Relaxed structures: Fm-3m Pb(100) on Pnma Ca2Ge(001)

6 cells of Pb(100) on 2 of Ca2Ge(001), with [001] along [010]; the film is strained by +2.3% and −2.8% in the plane and +0.6% along its normal. The learned potential PET-MAD placed the film on the substrate, for up to three pairs of terminations. DFT then relaxed up to 6 Å on each side of the interface, with the rest of the substrate held and the rest of the film rigid, and the same atoms of each slab alone.

The interface (Ca40Ge20Pb30), relaxed in r2SCAN+rVV10:
90
Lattice="4.8228 0 0 0 15.2309 0 0 0 48" pbc="T T F"
Ca 3.617 3.532 7.389
Ca 3.617 11.148 7.389
Ge 1.203 1.95 8.048
Ca 1.197 6.615 8.048
Ge 1.203 9.566 8.048
Ca 1.197 14.23 8.048
Ca 3.615 1.082 9.55
Ca 3.615 8.698 9.55
Ge 3.609 5.694 9.673
Ge 3.609 13.31 9.673
Ca 1.204 3.701 10.439
Ca 1.204 11.317 10.439
Ca 1.208 7.516 11.718
Ca 1.208 15.131 11.718
Ge 3.617 1.931 12.398
Ge 3.617 9.546 12.398
Ca 3.617 4.983 12.639
Ca 3.617 12.598 12.639
Ca 1.206 2.633 14.012
Ca 1.206 10.248 14.012
Ge 1.206 5.685 14.253
Ge 1.206 13.3 14.253
Ca 3.617 0.141 14.93
Ca 3.617 7.756 14.93
Ca 3.617 3.948 16.22
Ca 3.617 11.564 16.22
Ge 1.206 1.877 16.897
Ge 1.206 9.493 16.897
Ca 1.206 6.44 17.138
Ca 1.206 14.056 17.138
Ca 3.617 1.175 18.511
Ca 3.617 8.79 18.511
Ge 3.617 5.738 18.752
Ge 3.617 13.354 18.752
Ca 1.206 3.667 19.429
Ca 1.206 11.283 19.429
Ca 1.206 7.475 20.719
Ca 1.206 15.09 20.719
Ge 3.617 1.931 21.396
Ge 3.617 9.546 21.396
Ca 3.617 4.983 21.637
Ca 3.617 12.598 21.637
Ca 1.206 2.633 23.011
Ca 1.206 10.248 23.011
Ge 1.206 5.685 23.252
Ge 1.206 13.3 23.252
Ca 3.616 0.13 23.941
Ca 3.618 7.745 23.941
Ca 3.621 3.848 25.199
Ca 3.612 11.463 25.199
Ge 1.226 1.886 25.931
Ge 1.183 9.501 25.931
Ca 1.204 6.511 26.111
Ca 1.206 14.126 26.111
Ge 3.628 5.597 27.523
Ge 3.604 13.212 27.523
Ca 3.655 1.08 27.707
Ca 3.576 8.696 27.706
Ca 1.221 3.865 28.372
Ca 1.187 11.482 28.373
Pb 3.271 6.162 30.234
Pb 3.955 13.778 30.235
Pb 1.45 0.784 30.343
Pb 0.953 8.398 30.342
Pb 3.763 2.994 30.597
Pb 3.465 10.608 30.596
Pb 0.128 6.668 33.128
Pb 2.265 14.283 33.127
Pb 0.074 1.566 33.206
Pb 2.317 4.143 33.21
Pb 2.319 9.183 33.206
Pb 0.075 11.759 33.212
Pb 2.401 1.568 35.596
Pb 4.813 4.106 35.596
Pb 2.401 6.645 35.596
Pb 4.813 9.183 35.596
Pb 2.401 11.722 35.596
Pb 4.813 14.26 35.596
Pb 4.813 1.569 38.172
Pb 2.402 4.107 38.172
Pb 4.813 6.646 38.172
Pb 2.402 9.184 38.172
Pb 4.813 11.723 38.172
Pb 2.402 14.261 38.172
Pb 2.403 1.565 40.556
Pb 4.815 4.104 40.556
Pb 2.403 6.642 40.556
Pb 4.815 9.181 40.556
Pb 2.403 11.719 40.556
Pb 4.815 14.258 40.556

The strained slab of Fm-3m Pb(100) alone (Pb30), relaxed in r2SCAN+rVV10:
30
Lattice="4.8228 0 0 0 15.2309 0 0 0 23.04" pbc="T T F"
Pb 2.394 1.572 6.584
Pb 4.802 4.117 6.587
Pb 2.393 6.655 6.584
Pb 4.801 9.19 6.585
Pb 2.395 11.731 6.587
Pb 4.8 14.274 6.584
Pb 4.804 1.583 8.932
Pb 2.39 4.121 8.933
Pb 4.803 6.66 8.932
Pb 2.39 9.198 8.933
Pb 4.805 11.736 8.933
Pb 2.39 14.275 8.932
Pb 2.393 1.577 11.512
Pb 4.804 4.116 11.512
Pb 2.393 6.654 11.512
Pb 4.804 9.193 11.512
Pb 2.393 11.731 11.512
Pb 4.804 14.27 11.512
Pb 4.804 1.578 14.089
Pb 2.393 4.117 14.089
Pb 4.804 6.655 14.089
Pb 2.393 9.194 14.089
Pb 4.804 11.732 14.089
Pb 2.393 14.271 14.089
Pb 2.395 1.575 16.473
Pb 4.806 4.113 16.473
Pb 2.395 6.652 16.473
Pb 4.806 9.19 16.473
Pb 2.395 11.729 16.473
Pb 4.806 14.267 16.473
